Relaxed surfaces of In5S3As3 (Cm)

Miller indices refer to the conventional cell with roughly a = 7.2 Å, b = 12.4 Å, c = 7.2 Å, beta = 109.5°. A slab's termination, or an adsorbate's site, needn't be the most stable one. Unless it was free, the lattice is the bulk crystal's, which may come from another functional.

A (010) slab with H added as an adsorbate (6 As, 1 H, 10 In and 6 S atoms), relaxed in r2SCAN with the first 11 atoms held:
23
Lattice="7.1596 0 0 -2.5148 6.8676 0 0 0 24.8316" pbc="T T F"
S 1.968 1.093 5.308
As 4.943 4.267 5.597
In 2.707 3.143 6.311
In -2.342 6.755 6.443
In -1.166 3.344 7.859
As 5.515 0.784 8.048
S 1.22 4.249 8.006
As 4.788 4.398 10.046
In 6.987 0.172 10.108
S 2.273 0.939 10.07
In 2.339 3.469 10.135
In 3.367 0.156 12.236
In -1.239 3.455 12.183
S 5.82 0.928 12.255
As 1.216 4.388 12.3
As 1.808 0.956 14.261
S 4.961 4.169 14.387
In 2.557 3.48 14.493
In -0.501 2.649 15.678
In 0.875 6.57 15.859
As 1.424 4.25 16.777
S 4.905 1.343 17.206
H 5.766 0.387 17.592

A (010) slab with H added as an adsorbate (6 As, 1 H, 10 In and 6 S atoms, net moment 1 μB), relaxed in r2SCAN with the first 11 atoms held:
23
Lattice="7.1596 0 0 -2.5148 6.8676 0 0 0 24.8316" pbc="T T F"
S 1.968 1.093 5.308
As 4.943 4.267 5.597
In 2.707 3.143 6.311
In -2.342 6.755 6.443
In -1.166 3.344 7.859
As 5.515 0.784 8.048
S 1.22 4.249 8.006
As 4.788 4.398 10.046
In 6.987 0.172 10.108
S 2.273 0.939 10.07
In 2.339 3.469 10.135
In 3.4 0.15 12.219
In -1.254 3.474 12.204
S 5.835 0.938 12.252
As 1.21 4.383 12.296
As 1.864 0.881 14.229
S 4.897 4.213 14.378
In 2.512 3.423 14.483
In -0.633 2.689 15.75
In 0.913 6.583 15.901
As 1.421 4.224 16.774
S 4.666 1.483 17.35
H 5.528 0.605 17.893

A (010) slab with H added as an adsorbate (6 As, 1 H, 10 In and 6 S atoms), relaxed in r2SCAN with the first 11 atoms held:
23
Lattice="7.1596 0 0 -2.5148 6.8676 0 0 0 24.8316" pbc="T T F"
S 1.968 1.093 5.308
As 4.943 4.267 5.597
In 2.707 3.143 6.311
In -2.342 6.755 6.443
In -1.166 3.344 7.859
As 5.515 0.784 8.048
S 1.22 4.249 8.006
As 4.788 4.398 10.046
In 6.987 0.172 10.108
S 2.273 0.939 10.07
In 2.339 3.469 10.135
In -1.24 3.447 12.184
In 3.35 0.185 12.268
S 5.828 0.918 12.258
As 1.198 4.416 12.27
As 1.842 0.949 14.363
In 2.562 3.479 14.384
S 4.987 4.083 14.407
In -0.601 2.379 15.681
In 3.662 0.137 16.032
As 1.136 4.406 16.424
S 5.227 1.287 17.432
H 2.094 4.095 17.552

A (010) slab with H added as an adsorbate (6 As, 1 H, 10 In and 6 S atoms, net moment 0.8 μB), relaxed in r2SCAN with the first 11 atoms held:
23
Lattice="7.1596 0 0 -2.5148 6.8676 0 0 0 24.8316" pbc="T T F"
S 1.968 1.093 5.308
As 4.943 4.267 5.597
In 2.707 3.143 6.311
In -2.342 6.755 6.443
In -1.166 3.344 7.859
As 5.515 0.784 8.048
S 1.22 4.249 8.006
As 4.788 4.398 10.046
In 6.987 0.172 10.108
S 2.273 0.939 10.07
In 2.339 3.469 10.135
In 3.476 0.138 12.165
In 5.853 3.485 12.244
S 5.896 0.945 12.269
As 1.166 4.382 12.28
H 1.015 0.566 14.256
As 2.459 0.972 14.412
S 4.812 4.263 14.399
In 2.345 3.613 14.561
In -0.904 3.01 16.101
In 0.872 6.801 16.732
S 5.745 0.801 16.765
As 1.279 4.143 16.882

A (010) slab with H added as an adsorbate (6 As, 1 H, 10 In and 6 S atoms, net moment 1 μB), relaxed in r2SCAN with the first 11 atoms held:
23
Lattice="7.1596 0 0 -2.5148 6.8676 0 0 0 24.8316" pbc="T T F"
S 1.968 1.093 5.308
As 4.943 4.267 5.597
In 2.707 3.143 6.311
In -2.342 6.755 6.443
In -1.166 3.344 7.859
As 5.515 0.784 8.048
S 1.22 4.249 8.006
As 4.788 4.398 10.046
In 6.987 0.172 10.108
S 2.273 0.939 10.07
In 2.339 3.469 10.135
In 3.411 0.211 12.24
In 5.87 3.463 12.232
As 1.138 4.426 12.228
S 5.87 0.938 12.273
S 4.727 4.447 14.209
As 2.102 0.85 14.423
In 2.404 3.453 14.362
In 4.246 0.423 15.826
As 1.224 4.748 16.321
In -1.339 3.905 16.463
S 6.155 1.474 16.723
H 4.84 4.751 17.602

A (010) slab with H added as an adsorbate (6 As, 1 H, 10 In and 6 S atoms, net moment 1 μB), relaxed in r2SCAN with the first 11 atoms held:
23
Lattice="7.1596 0 0 -2.5148 6.8676 0 0 0 24.8316" pbc="T T F"
S 1.968 1.093 5.308
As 4.943 4.267 5.597
In 2.707 3.143 6.311
In -2.342 6.755 6.443
In -1.166 3.344 7.859
As 5.515 0.784 8.048
S 1.22 4.249 8.006
As 4.788 4.398 10.046
In 6.987 0.172 10.108
S 2.273 0.939 10.07
In 2.339 3.469 10.135
In -1.255 3.451 12.187
As 1.166 4.435 12.242
In 3.404 0.22 12.286
S 5.858 0.934 12.266
As 1.878 0.806 14.303
In 2.412 3.349 14.34
S 4.773 4.262 14.297
In -0.969 3.042 15.973
As 1.108 4.548 16.308
In 3.232 0.408 16.539
S 5.623 0.976 16.913
H 2.29 0.712 17.956

A (010) slab (6 As, 10 In and 6 S atoms), relaxed in r2SCAN with the first 11 atoms held:
22
Lattice="7.1596 0 0 -2.5148 6.8676 0 0 0 24.8316" pbc="T T F"
S 1.968 1.093 5.308
As 4.943 4.267 5.597
In 2.707 3.143 6.311
In -2.342 6.755 6.443
In -1.166 3.344 7.859
As 5.515 0.784 8.048
S 1.22 4.249 8.006
As 4.788 4.398 10.046
In 6.987 0.172 10.108
S 2.273 0.939 10.07
In 2.339 3.469 10.135
In 3.408 0.17 12.222
In -1.243 3.467 12.196
S 5.853 0.937 12.261
As 1.206 4.396 12.285
As 1.945 0.786 14.285
S 4.799 4.255 14.322
In 2.414 3.347 14.474
In 1.251 6.769 15.89
In -0.874 3.166 16.027
As 1.371 4.279 16.736
S 5.551 1.118 17.033
